Relaxed structures from a DFT study of an ordered monolayer of the carboxylic acid C12H22O2 (R-COOH → RCOO* + ½ H2, R = undec-10-enyl) on bare Cu(111)

They can include metastable forms, forms that only their symmetry keeps from distorting, and reference structures, such as a clean host or a free molecule. Many lattices were held, and may come from another functional. Learned potentials proposed many of the starting structures, and made any amorphous part.

A slab (24 C, 28 Cu, 42 H and 4 O atoms), relaxed in rev-vdW-DF2 with the first 14 atoms held:
98
Lattice="-6.2938 6.5407 0 -3.7763 -2.1802 0 0 0 42" pbc="T T F"
Cu -3.776 -0.727 1
Cu -1.259 -0.727 1
Cu -5.035 1.453 1
Cu -2.518 1.453 1
Cu -8.811 3.634 1
Cu -6.294 3.634 1
Cu -3.776 3.634 1
Cu -2.518 -1.453 3.055
Cu -6.294 0.727 3.055
Cu -3.776 0.727 3.055
Cu -1.259 0.727 3.055
Cu -7.553 2.907 3.055
Cu -5.035 2.907 3.055
Cu -6.294 5.087 3.055
Cu -2.515 0.018 5.111
Cu -7.567 4.346 5.142
Cu -6.277 6.524 5.134
Cu -5.051 0.007 5.163
Cu -6.281 2.16 5.173
Cu -3.774 2.188 5.216
Cu -5.016 4.356 5.16
Cu -3.757 -0.745 7.111
Cu -6.309 3.645 7.149
Cu -7.544 5.798 7.162
Cu -2.482 1.419 7.273
Cu -5.019 1.456 7.294
Cu -8.834 3.664 7.322
Cu -3.774 3.669 7.288
O -2.601 0.647 9.14
O -4.818 1.1 9.242
O -3.834 3.945 9.247
O -9.144 3.433 9.322
C -3.74 0.642 9.737
C -4.751 4.618 9.832
H -4.006 -1.105 10.845
H -5.618 3.108 10.953
C -3.815 -0.04 11.087
C -5.149 4.084 11.189
H -5.866 0.496 11.467
H -7.006 5.146 11.517
H -2.819 -0.001 11.557
H -4.216 3.83 11.726
C -4.904 0.5 12.011
C -6.079 4.906 12.072
H -4.686 1.556 12.247
H -9.385 3.692 12.332
H -1.53 0.854 13.105
H -6.885 3.162 13.058
C -5.027 -0.278 13.319
C -6.398 4.114 13.344
H -4.038 -0.325 13.818
H -3.255 2.578 13.787
H -5.445 3.824 13.831
H -8.235 5.117 13.906
C -6.042 0.336 14.285
C -7.271 4.83 14.371
H -5.748 1.381 14.505
H -6.785 5.776 14.679
H -8.022 3.021 15.291
H -2.726 0.708 15.379
C -2.409 1.745 15.596
C -7.538 3.967 15.605
H -5.192 -0.518 16.08
H -4.391 2.456 16.1
H -6.568 3.675 16.055
H -3.085 -1.622 16.231
C -3.394 2.378 16.58
C -8.397 4.647 16.669
H -6.856 1.236 16.797
H -1.63 -0.938 16.968
H -5.291 4.995 17.609
H -3.826 0.559 17.672
C -3.523 1.601 17.89
C -8.618 3.782 17.909
H -2.526 1.532 18.371
H -5.52 2.252 18.408
H -7.636 3.536 18.36
H -0.436 0.277 18.538
C -4.515 2.221 18.874
C -9.502 4.445 18.966
H -4.237 3.272 19.069
H -2.794 -1.103 19.225
H -4.826 0.402 20.008
H -6.219 4.777 19.974
C -4.6 1.468 20.211
C -5.867 5.791 20.247
H -3.615 1.486 20.715
H -6.677 2.005 20.746
H -8.651 3.48 20.717
H -1.571 -0.071 20.919
C -5.645 2.034 21.123
C -0.521 -0.14 21.236
C -5.413 2.576 22.322
C -3.955 -1.851 22.439
H -4.401 2.632 22.734
H -9.215 4.643 22.794
H -6.22 2.992 22.929
H -0.916 0.779 23.108

A slab (24 C, 28 Cu, 42 H and 4 O atoms), relaxed in rev-vdW-DF2 with the first 14 atoms held:
98
Lattice="-6.2938 6.5407 0 -3.7763 -2.1802 0 0 0 42" pbc="T T F"
Cu -3.776 -0.727 1
Cu -1.259 -0.727 1
Cu -5.035 1.453 1
Cu -2.518 1.453 1
Cu -8.811 3.634 1
Cu -6.294 3.634 1
Cu -3.776 3.634 1
Cu -2.518 -1.453 3.055
Cu -6.294 0.727 3.055
Cu -3.776 0.727 3.055
Cu -1.259 0.727 3.055
Cu -7.553 2.907 3.055
Cu -5.035 2.907 3.055
Cu -6.294 5.087 3.055
Cu -5.023 0.01 5.096
Cu -2.505 -0.017 5.115
Cu -3.788 2.202 5.145
Cu -6.287 2.184 5.194
Cu -7.559 4.343 5.207
Cu -5.016 4.353 5.193
Cu -6.294 6.511 5.159
Cu -2.49 1.445 7.08
Cu -3.784 -0.74 7.151
Cu -4.966 1.445 7.224
Cu -6.272 3.624 7.246
Cu -1.323 -0.699 7.26
Cu -8.844 3.613 7.302
Cu -3.7 3.627 7.33
O -4.876 0.733 9.104
O -5.739 4.779 9.087
O -1.462 -0.763 9.301
O -3.311 3.358 9.307
C -5.989 0.707 9.746
C -6.819 5.048 9.749
H -2.489 1.126 10.829
H -7.317 3.318 10.789
C -2.216 2.171 11.078
C -6.992 4.341 11.074
H -2.677 -1.452 11.525
H -4.959 -0.037 11.466
H -5.998 4.225 11.538
H -4.192 2.811 11.64
C -8 4.964 12.04
C -3.191 2.742 12.103
H -1.371 -0.559 12.317
H -6.668 1.595 12.359
H -8.574 3.126 13.031
H -3.616 0.886 13.13
C -8.177 4.121 13.306
C -3.263 1.905 13.379
H -2.245 1.778 13.8
H -7.184 3.931 13.76
H -3.784 -1.57 13.908
H -5.183 2.671 14.012
C -4.173 2.516 14.443
C -9.088 4.755 14.358
H -2.378 -0.805 14.66
H -3.799 3.523 14.709
H -5.939 5.088 15.3
H -4.681 0.666 15.445
C -9.277 3.88 15.599
C -4.293 1.669 15.708
H -8.283 3.643 16.03
H -3.282 1.502 16.134
H -1.078 0.393 16.252
H -6.202 2.458 16.347
C -3.858 -2.021 16.678
C -5.191 2.299 16.772
H -3.42 -1.048 16.974
H -4.807 3.306 17.026
H -6.977 4.847 17.628
H -5.673 0.451 17.795
C -6.552 5.826 17.921
C -5.307 1.465 18.048
H -5.556 5.607 18.356
H -4.298 1.325 18.486
H -2.157 0.096 18.574
H -7.25 2.184 18.67
C -1.145 -0.076 18.991
C -6.23 2.091 19.093
H -4.525 -1.257 19.251
H -5.897 3.122 19.309
H -7.9 4.607 20.003
H -2.796 2.43 20.178
C -7.552 5.623 20.273
C -6.296 1.298 20.407
H -6.552 5.501 20.728
H -5.294 1.262 20.874
H -3.252 -0.253 20.968
H -4.558 4.053 21.047
C -2.199 -0.32 21.276
C -7.284 1.877 21.374
C -1.848 0.141 22.48
C -6.982 2.404 22.563
H -0.81 0.095 22.826
H -5.95 2.431 22.927
H -2.579 0.584 23.159
H -7.749 2.832 23.213

A slab (24 C, 28 Cu, 42 H and 4 O atoms), relaxed in rev-vdW-DF2 with the first 14 atoms held:
98
Lattice="-6.2938 6.5407 0 -3.7763 -2.1802 0 0 0 42" pbc="T T F"
Cu -3.776 -0.727 1
Cu -1.259 -0.727 1
Cu -5.035 1.453 1
Cu -2.518 1.453 1
Cu -8.811 3.634 1
Cu -6.294 3.634 1
Cu -3.776 3.634 1
Cu -2.518 -1.453 3.055
Cu -6.294 0.727 3.055
Cu -3.776 0.727 3.055
Cu -1.259 0.727 3.055
Cu -7.553 2.907 3.055
Cu -5.035 2.907 3.055
Cu -6.294 5.087 3.055
Cu -2.519 0.015 5.118
Cu -7.542 4.331 5.132
Cu -10.05 4.362 5.109
Cu -5.044 0.016 5.195
Cu -6.267 2.179 5.195
Cu -3.769 2.165 5.168
Cu -5.05 4.355 5.179
Cu -7.54 5.817 7.083
Cu -3.744 -0.736 7.172
Cu -8.831 3.621 7.219
Cu -3.772 3.624 7.166
Cu -5.001 1.446 7.349
Cu -2.466 1.414 7.282
Cu -6.318 3.615 7.325
O -8.902 4.293 9.105
O -2.442 1.387 9.287
O -4.662 1.841 9.288
O -6.679 3.888 9.284
C -7.784 4.326 9.738
C -3.509 1.821 9.84
H -1.255 -0.476 10.858
H -7.007 1.361 10.98
C -7.784 5.005 11.085
C -3.4 2.468 11.21
H -8.811 4.991 11.488
H -5.094 -0.155 11.587
H -5.776 4.432 11.611
H -4.384 2.405 11.702
C -2.283 1.963 12.123
C -6.775 4.443 12.08
H -2.447 0.894 12.349
H -7.026 3.389 12.303
H -5.805 1.64 13.211
H -6.439 6.287 13.155
C -5.995 0.572 13.434
C -6.741 5.245 13.378
H -7.763 5.311 13.803
H -3.944 0.075 13.936
H -3.211 2.722 13.925
H -4.78 4.576 13.999
C -4.94 0.067 14.422
C -5.799 4.658 14.426
H -1.374 1.19 14.667
H -6.116 3.623 14.662
H -4.642 1.935 15.48
H -9.192 4.327 15.477
C -4.881 0.881 15.717
C -5.742 5.476 15.714
H -6.763 5.569 16.135
H -5.886 0.895 16.182
H -2.862 0.318 16.269
H -7.567 2.614 16.347
C -3.869 0.348 16.733
C -4.812 4.882 16.77
H -4.12 -0.701 16.979
H -5.135 3.85 17.003
H -3.54 2.212 17.788
H -8.221 4.554 17.825
C -3.806 1.165 18.025
C -8.528 3.518 18.06
H -4.814 1.201 18.481
H -5.769 5.771 18.496
H -1.799 0.582 18.595
H -6.549 2.899 18.671
C -2.812 0.609 19.045
C -7.571 2.93 19.097
H -3.07 -0.441 19.275
H -4.073 4.06 19.301
H -2.533 2.465 20.124
H -7.322 4.771 20.205
C -2.765 1.408 20.356
C -7.545 3.708 20.421
H -3.763 1.402 20.832
H -8.545 3.69 20.891
H -4.478 -1.286 20.975
H -5.479 3.216 21.035
C -1.746 0.878 21.32
C -6.523 3.17 21.376
C -2.017 0.383 22.53
C -6.787 2.632 22.57
H -3.043 0.346 22.911
H -7.812 2.564 22.948
H -1.23 -0.006 23.18
H -5.993 2.239 23.209

A slab (12 C, 16 Cu, 21 H and 2 O atoms), relaxed in rev-vdW-DF2 with the first 8 atoms held:
51
Lattice="-2.5175 4.3604 0 -3.7763 -2.1802 0 0 0 42" pbc="T T F"
Cu -3.776 -0.727 1
Cu -1.259 -0.727 1
Cu -5.035 1.453 1
Cu -2.518 1.453 1
Cu -2.517 -1.454 3.055
Cu -3.776 0.727 3.055
Cu -1.259 0.727 3.055
Cu -2.517 2.907 3.055
Cu -5.002 0.001 5.118
Cu -3.748 2.204 5.137
Cu -3.773 -2.168 5.155
Cu -2.497 -0.019 5.18
Cu -4.999 1.466 7.135
Cu -2.486 1.467 7.15
Cu -3.766 -0.697 7.27
Cu -3.734 3.619 7.322
O -4.03 -0.711 9.236
O -3.43 3.66 9.31
C -0.527 0.387 9.858
H -3.817 0.343 11.442
C -0.317 0.39 11.36
H -5.552 2.276 11.505
H -0.932 -0.41 11.807
C -4.346 -0.435 12.022
H -1.647 1.989 11.953
H -2.809 -0.626 13.53
C -3.89 -0.39 13.48
H -3.668 1.758 13.525
C -4.142 0.965 14.139
H -0.625 0.997 14.063
H -5.228 1.182 14.129
H -2.53 0.858 15.58
C -3.618 1.063 15.572
H -3.429 3.218 15.598
H -4.082 0.267 16.188
C -3.883 2.421 16.221
H -4.972 2.62 16.222
C -3.349 2.531 17.649
H -0.674 0.332 17.707
H -2.256 2.353 17.651
C -1.132 -0.482 18.303
H -2.224 -0.302 18.281
H -3.79 1.722 18.266
H -5.846 1.664 19.81
C -3.166 3.972 19.755
H -2.079 1.226 20.205
H -3.602 3.117 20.312
C -1.06 0.888 20.427
C -4.086 -0.577 21.269
H -3.071 -0.879 21.536
H -4.466 0.333 21.741

A slab (12 C, 16 Cu, 21 H and 2 O atoms), relaxed in rev-vdW-DF2 with the first 8 atoms held:
51
Lattice="5.035 0 0 2.5175 4.3604 0 0 0 42" pbc="T T F"
Cu 2.518 1.453 1
Cu 5.035 1.453 1
Cu 3.776 3.634 1
Cu 6.294 3.634 1
Cu 1.259 0.727 3.055
Cu 3.776 0.727 3.055
Cu 2.518 2.907 3.055
Cu 5.035 2.907 3.055
Cu 1.261 2.183 5.103
Cu 3.773 2.194 5.127
Cu 2.526 4.346 5.137
Cu 5.04 4.349 5.175
Cu 5.009 1.451 7.118
Cu 2.514 1.458 7.159
Cu 6.306 3.635 7.237
Cu 3.799 3.667 7.291
O 1.632 2.625 9.007
O 3.674 3.539 9.332
C 2.666 2.882 9.737
H 0.802 1.277 10.996
H 3.312 1.371 11.038
C 2.695 2.288 11.128
C 1.329 1.933 11.709
H 5.749 2.85 11.796
H 3.263 2.968 11.784
H 2.058 0.326 12.957
H 4.561 0.255 12.999
C 1.45 1.247 13.069
C 5.14 0.889 13.698
H 4.54 1.811 13.833
H 2.017 1.893 13.767
H 3.352 3.607 14.904
C 0.24 0.172 15.041
H 5.862 3.552 14.996
H 0.828 0.802 15.736
C 6.455 4.182 15.688
H 3.346 0.748 15.831
H 2.149 2.532 16.886
H 4.669 2.487 17.035
C 6.604 3.466 17.03
C 5.272 3.135 17.7
H 7.212 4.088 17.714
H 4.684 4.064 17.83
H 0.982 1.518 18.922
C 5.447 2.458 19.067
H 3.474 1.462 19.208
C 4.146 2.148 19.742
H 6.062 3.102 19.719
C 3.755 2.658 20.913
H 2.79 2.406 21.358
H 4.394 3.347 21.474

A slab (12 C, 16 Cu, 21 H and 2 O atoms), relaxed in rev-vdW-DF2 with the first 8 atoms held:
51
Lattice="-2.5175 4.3604 0 -3.7763 -2.1802 0 0 0 42" pbc="T T F"
Cu -3.776 -0.727 1
Cu -1.259 -0.727 1
Cu -5.035 1.453 1
Cu -2.518 1.453 1
Cu -2.517 -1.454 3.055
Cu -3.776 0.727 3.055
Cu -1.259 0.727 3.055
Cu -2.517 2.907 3.055
Cu -2.5 0.007 5.111
Cu -3.777 2.188 5.141
Cu -4.991 0.016 5.171
Cu -6.272 2.188 5.163
Cu -2.506 1.48 7.133
Cu -1.243 -0.701 7.167
Cu -3.748 -0.723 7.254
Cu -5.03 1.424 7.308
O -2.654 -0.539 9.019
O -4.984 1.593 9.349
C -4.87 2.795 9.744
H -1.562 0.848 10.955
H -3.19 2.857 10.993
C -4.274 3.058 11.108
C -1.986 0.104 11.656
H -3.072 0.308 11.688
H -4.651 2.285 11.801
H -0.286 0.121 13
H -5.065 0.264 12.98
C -1.379 0.284 13.048
H -1.768 -0.502 13.725
C -1.66 1.654 13.663
H -2.754 1.805 13.734
H -3.713 -0.478 14.973
C -4.808 -0.341 15.044
H -4.744 1.822 15.008
C -5.11 1.018 15.676
H -1.393 1.037 15.719
H -2.431 3.336 15.74
H -3.4 1.058 17.007
H -1.9 -1.001 17.063
C -4.497 1.193 17.066
H -3.394 -1.672 17.73
H -4.867 0.385 17.728
C -4.814 2.546 17.701
H -3.162 2.586 19.131
C -4.262 2.695 19.124
H -3.163 -0.032 19.548
H -4.655 1.851 19.729
C -2.146 -0.374 19.774
C -1.393 0.351 20.606
H -0.379 0.047 20.879
H -1.768 1.269 21.064

A slab (12 C, 20 Cu, 21 H and 2 O atoms), relaxed in rev-vdW-DF2 with the first 10 atoms held:
55
Lattice="-5.035 4.3604 0 -3.7763 -2.1802 0 0 0 42" pbc="T T F"
Cu -3.776 -0.727 1
Cu -1.259 -0.727 1
Cu -7.552 1.453 1
Cu -5.035 1.453 1
Cu -2.518 1.453 1
Cu -2.518 -1.453 3.055
Cu -6.294 0.727 3.055
Cu -3.776 0.727 3.055
Cu -1.259 0.727 3.055
Cu -5.035 2.907 3.055
Cu -2.52 -0.001 5.141
Cu -6.283 2.151 5.137
Cu -5.035 4.34 5.111
Cu -5.059 -0.009 5.17
Cu -3.782 2.136 5.195
Cu -3.761 -0.775 7.156
Cu -7.567 1.455 7.179
Cu -6.289 3.614 7.177
Cu -2.516 1.412 7.302
Cu -5.061 1.453 7.315
O -5.172 1.341 9.307
O -2.135 1.377 9.258
C -5.429 0.219 9.858
H -3.051 -0.58 10.847
H -0.419 0.259 11.066
C -5.074 0.044 11.316
C -3.896 -0.935 11.467
H -4.812 1.027 11.738
H -2.179 1.831 11.854
H -6.462 2.677 12.503
H -7.593 1.338 12.749
C -3.457 -1.064 12.924
C -7.316 2.343 13.126
H -3.181 -0.064 13.315
H -4.314 -1.402 13.541
H -4.839 1.623 14.239
H -5.976 0.282 14.439
C -6.885 2.24 14.589
C -5.715 1.288 14.828
H -6.614 3.249 14.962
H -7.747 1.917 15.205
H -3.282 0.525 15.97
H -4.436 -0.8 16.158
C -5.324 1.173 16.301
C -4.17 0.202 16.547
H -5.051 2.175 16.689
H -6.209 0.854 16.884
H -1.71 -0.593 17.729
C -3.794 0.08 18.032
C -2.638 -0.846 18.261
H -3.537 1.092 18.407
H -4.668 -0.263 18.616
C -7.701 2.422 19.029
H -6.82 1.787 19.149
H -8.603 2.131 19.576

A slab (12 C, 20 Cu, 21 H and 2 O atoms), relaxed in rev-vdW-DF2 with the first 10 atoms held:
55
Lattice="-5.035 4.3604 0 -3.7763 -2.1802 0 0 0 42" pbc="T T F"
Cu -3.776 -0.727 1
Cu -1.259 -0.727 1
Cu -7.552 1.453 1
Cu -5.035 1.453 1
Cu -2.518 1.453 1
Cu -2.518 -1.453 3.055
Cu -6.294 0.727 3.055
Cu -3.776 0.727 3.055
Cu -1.259 0.727 3.055
Cu -5.035 2.907 3.055
Cu -5.034 0.005 5.131
Cu -2.504 -0.031 5.143
Cu -3.781 2.164 5.12
Cu -6.309 2.168 5.197
Cu -5.05 4.322 5.157
Cu -3.789 -0.748 7.171
Cu -7.561 1.423 7.222
Cu -5.015 1.407 7.232
Cu -2.484 1.426 7.15
Cu -1.316 -0.734 7.36
O -4.23 2.487 8.967
O -6.204 3.476 9.431
C -5.112 2.957 9.797
H -2.7 2.292 10.977
H -3.796 0.939 11.2
C -4.759 2.875 11.268
C -3.573 1.958 11.566
H -4.547 3.913 11.594
H -5.666 2.571 11.822
H -4.926 -0.853 12.707
H -2.252 -0.032 12.951
C -3.204 1.905 13.047
C -2.012 0.988 13.315
H -6.75 0.746 13.413
H -4.074 1.562 13.641
H -3.326 -1.849 14.45
H -5.702 3.338 14.669
C -1.606 0.921 14.786
C -0.422 -0.009 15.044
H -5.134 -0.241 15.146
H -2.47 0.59 15.394
H -6.796 1.451 16.2
H -4.162 2.297 16.404
C -5.067 4.263 16.519
C -3.906 3.307 16.781
H -3.544 -1.269 16.894
H -0.914 -0.417 17.108
H -5.221 0.355 17.977
C -7.306 1.03 18.267
C -6.15 0.109 18.511
H -7.053 2.047 18.628
H -4.405 2.877 18.855
C -2.401 1.209 19.297
H -1.521 0.575 19.428
H -3.303 0.926 19.848

A slab (12 C, 20 Cu, 21 H and 2 O atoms), relaxed in rev-vdW-DF2 with the first 10 atoms held:
55
Lattice="-5.035 4.3604 0 -3.7763 -2.1802 0 0 0 42" pbc="T T F"
Cu -3.776 -0.727 1
Cu -1.259 -0.727 1
Cu -7.552 1.453 1
Cu -5.035 1.453 1
Cu -2.518 1.453 1
Cu -2.518 -1.453 3.055
Cu -6.294 0.727 3.055
Cu -3.776 0.727 3.055
Cu -1.259 0.727 3.055
Cu -5.035 2.907 3.055
Cu -5.032 -0.03 5.108
Cu -2.498 -0.041 5.136
Cu -3.775 2.165 5.135
Cu -6.314 2.157 5.197
Cu -5.031 4.306 5.164
Cu -3.777 -0.74 7.153
Cu -5.009 1.388 7.179
Cu -2.504 1.417 7.174
Cu -7.533 1.382 7.32
Cu -6.295 3.603 7.293
O -1.092 -0.332 9.234
O -7.683 1.39 9.317
C -5.011 3.918 9.852
H -5.021 -0.531 10.946
H -3.297 -0.147 11.099
C -5.026 4.283 11.32
C -4.108 -0.77 11.521
H -7.827 1.856 11.767
H -5.799 3.667 11.813
H -5.472 1.347 12.576
C -4.333 -0.438 12.995
H -3.774 1.656 12.954
C -4.645 1.036 13.244
H -1.395 1.125 13.376
H -3.447 -0.735 13.591
H -6.164 3.114 14.258
C -5.028 1.327 14.695
H -4.489 3.426 14.722
H -5.897 0.699 14.973
C -5.367 2.793 14.957
H -4.207 1.013 15.369
H -1.931 0.477 15.925
H -4.053 -1.371 16.446
C -5.822 3.061 16.391
C -1.152 0.162 16.647
H -6.698 2.422 16.62
H -5.032 2.746 17.098
H -2.85 2.207 17.604
C -1.658 0.413 18.075
C -5.86 -0.348 18.297
H -2.523 -0.256 18.255
H -0.879 0.132 18.808
C -5.382 0.472 19.236
H -5.736 1.501 19.333
H -4.617 0.146 19.947
